Relaxed surfaces of AsSSc2 (P63/mmc)

Miller indices refer to the conventional cell with roughly a = 3.7 Å, c = 12.7 Å. A slab's termination, or an adsorbate's site, needn't be the most stable one. Unless it was free, the lattice is the bulk crystal's, which may come from another functional.

A (10-10) slab (6 As, 6 S and 12 Sc atoms), relaxed in RPBE:
24
Lattice="3.8004 0 0 0 12.8497 0 0 0 25.8708" pbc="T T F"
S 1.9 9.637 7.734
Sc 0 8.078 8.768
Sc 0 11.197 8.768
As 1.9 0.097 9.464
As 1.9 6.328 9.464
Sc 0 1.437 10.801
Sc 0 4.988 10.801
S 0 9.637 10.869
S 1.9 3.212 11.719
Sc 1.9 7.964 11.872
Sc 1.9 11.31 11.872
As 0 0 12.935
As 0 6.425 12.935
Sc 1.9 1.54 13.999
Sc 1.9 4.885 13.999
S 1.9 9.637 14.152
S 0 3.212 15.002
Sc 0 7.862 15.07
Sc 0 11.412 15.07
As 1.9 6.522 16.407
As 1.9 12.753 16.407
Sc 0 1.653 17.103
Sc 0 4.772 17.103
S 1.9 3.212 18.137

A (10-10) slab with H added as an adsorbate (12 As, 1 H, 12 S and 24 Sc atoms), relaxed in RPBE with the first 32 atoms held:
49
Lattice="7.6008 0 0 0 12.8497 0 0 0 25.8708" pbc="T T F"
S 1.9 9.637 6.484
S 5.701 9.637 6.484
Sc 0 8.078 7.518
Sc 3.8 8.078 7.518
Sc 0 11.197 7.518
Sc 3.8 11.197 7.518
As 1.9 0.097 8.214
As 5.701 0.097 8.214
As 1.9 6.328 8.214
As 5.701 6.328 8.214
Sc 0 1.437 9.551
Sc 3.8 1.437 9.551
Sc 0 4.988 9.551
Sc 3.8 4.988 9.551
S 0 9.637 9.619
S 3.8 9.637 9.619
S 1.9 3.212 10.469
S 5.701 3.212 10.469
Sc 1.9 7.964 10.622
Sc 5.701 7.964 10.622
Sc 1.9 11.31 10.622
Sc 5.701 11.31 10.622
As 0 0 11.685
As 3.8 0 11.685
As 0 6.425 11.685
As 3.8 6.425 11.685
Sc 1.9 1.54 12.749
Sc 5.701 1.54 12.749
Sc 1.9 4.885 12.749
Sc 5.701 4.885 12.749
S 1.9 9.637 12.902
S 5.701 9.637 12.902
S 0 3.212 13.759
S 3.8 3.212 13.751
Sc 3.8 7.86 13.823
Sc 3.8 11.414 13.823
Sc 0 7.987 13.958
Sc 0 11.287 13.958
H 0 9.637 15.097
As 1.908 6.504 15.154
As 5.693 6.504 15.154
As 1.908 12.771 15.154
As 5.693 12.771 15.154
Sc 0 1.654 15.865
Sc 3.8 1.657 15.861
Sc 0 4.771 15.865
Sc 3.8 4.768 15.861
S 1.899 3.212 16.897
S 5.702 3.212 16.897

A (10-10) slab with N added as an adsorbate (12 As, 1 N, 12 S and 24 Sc atoms), relaxed in RPBE with the first 32 atoms held:
49
Lattice="7.6008 0 0 0 12.8497 0 0 0 25.8708" pbc="T T F"
S 1.9 9.637 6.484
S 5.701 9.637 6.484
Sc 0 8.078 7.518
Sc 3.8 8.078 7.518
Sc 0 11.197 7.518
Sc 3.8 11.197 7.518
As 1.9 0.097 8.214
As 5.701 0.097 8.214
As 1.9 6.328 8.214
As 5.701 6.328 8.214
Sc 0 1.437 9.551
Sc 3.8 1.437 9.551
Sc 0 4.988 9.551
Sc 3.8 4.988 9.551
S 0 9.637 9.619
S 3.8 9.637 9.619
S 1.9 3.212 10.469
S 5.701 3.212 10.469
Sc 1.9 7.964 10.622
Sc 5.701 7.964 10.622
Sc 1.9 11.31 10.622
Sc 5.701 11.31 10.622
As 0 0 11.685
As 3.8 0 11.685
As 0 6.425 11.685
As 3.8 6.425 11.685
Sc 1.9 1.54 12.749
Sc 5.701 1.54 12.749
Sc 1.9 4.885 12.749
Sc 5.701 4.885 12.749
S 1.9 9.637 12.902
S 5.701 9.637 12.902
S 0 3.212 13.774
S 3.8 3.212 13.767
Sc 3.8 7.856 13.831
Sc 3.8 11.419 13.831
Sc 0 8.134 14.263
Sc 0 11.141 14.263
As 1.943 0.001 15.144
As 5.658 0.001 15.144
As 1.943 6.424 15.144
As 5.658 6.424 15.144
N 0 9.637 15.394
Sc 0 1.662 15.89
Sc 3.8 1.669 15.922
Sc 0 4.763 15.89
Sc 3.8 4.756 15.922
S 1.893 3.212 16.95
S 5.708 3.212 16.95

A (10-10) slab with N added as an adsorbate (12 As, 1 N, 12 S and 24 Sc atoms), relaxed in RPBE with the first 32 atoms held:
49
Lattice="7.6008 0 0 0 12.8497 0 0 0 25.8708" pbc="T T F"
S 1.9 9.637 6.484
S 5.701 9.637 6.484
Sc 0 8.078 7.518
Sc 3.8 8.078 7.518
Sc 0 11.197 7.518
Sc 3.8 11.197 7.518
As 1.9 0.097 8.214
As 5.701 0.097 8.214
As 1.9 6.328 8.214
As 5.701 6.328 8.214
Sc 0 1.437 9.551
Sc 3.8 1.437 9.551
Sc 0 4.988 9.551
Sc 3.8 4.988 9.551
S 0 9.637 9.619
S 3.8 9.637 9.619
S 1.9 3.212 10.469
S 5.701 3.212 10.469
Sc 1.9 7.964 10.622
Sc 5.701 7.964 10.622
Sc 1.9 11.31 10.622
Sc 5.701 11.31 10.622
As 0 0 11.685
As 3.8 0 11.685
As 0 6.425 11.685
As 3.8 6.425 11.685
Sc 1.9 1.54 12.749
Sc 5.701 1.54 12.749
Sc 1.9 4.885 12.749
Sc 5.701 4.885 12.749
S 1.9 9.637 12.902
S 5.701 9.637 12.902
S 0.008 3.25 13.767
S 3.792 3.25 13.767
Sc 0.001 7.923 13.789
Sc 3.799 7.923 13.789
Sc 3.99 11.466 14.008
Sc 7.412 11.466 14.008
As 1.9 6.589 15.124
As 5.701 6.606 15.12
N 5.701 11.223 15.094
As 1.9 12.831 15.192
As 5.701 0.221 15.477
Sc 3.82 4.887 15.842
Sc 7.581 4.887 15.842
Sc 0.121 1.824 15.939
Sc 3.679 1.824 15.939
S 5.701 3.351 16.876
S 1.9 3.398 16.975

A (10-10) slab (12 As, 12 S and 24 Sc atoms), relaxed in RPBE with the first 32 atoms held:
48
Lattice="7.6008 0 0 0 12.8497 0 0 0 25.8708" pbc="T T F"
S 1.9 9.637 6.484
S 5.701 9.637 6.484
Sc 0 8.078 7.518
Sc 3.8 8.078 7.518
Sc 0 11.197 7.518
Sc 3.8 11.197 7.518
As 1.9 0.097 8.214
As 5.701 0.097 8.214
As 1.9 6.328 8.214
As 5.701 6.328 8.214
Sc 0 1.437 9.551
Sc 3.8 1.437 9.551
Sc 0 4.988 9.551
Sc 3.8 4.988 9.551
S 0 9.637 9.619
S 3.8 9.637 9.619
S 1.9 3.212 10.469
S 5.701 3.212 10.469
Sc 1.9 7.964 10.622
Sc 5.701 7.964 10.622
Sc 1.9 11.31 10.622
Sc 5.701 11.31 10.622
As 0 0 11.685
As 3.8 0 11.685
As 0 6.425 11.685
As 3.8 6.425 11.685
Sc 1.9 1.54 12.749
Sc 5.701 1.54 12.749
Sc 1.9 4.885 12.749
Sc 5.701 4.885 12.749
S 1.9 9.637 12.902
S 5.701 9.637 12.902
S 0 3.212 13.752
S 3.8 3.212 13.751
Sc 0 7.862 13.821
Sc 3.8 7.862 13.82
Sc 0 11.413 13.821
Sc 3.8 11.413 13.82
As 1.9 6.521 15.155
As 5.7 6.521 15.155
As 1.9 12.754 15.155
As 5.7 12.754 15.155
Sc 0 1.652 15.854
Sc 3.8 1.652 15.853
Sc 0 4.773 15.854
Sc 3.8 4.772 15.853
S 1.9 3.212 16.885
S 5.701 3.212 16.885
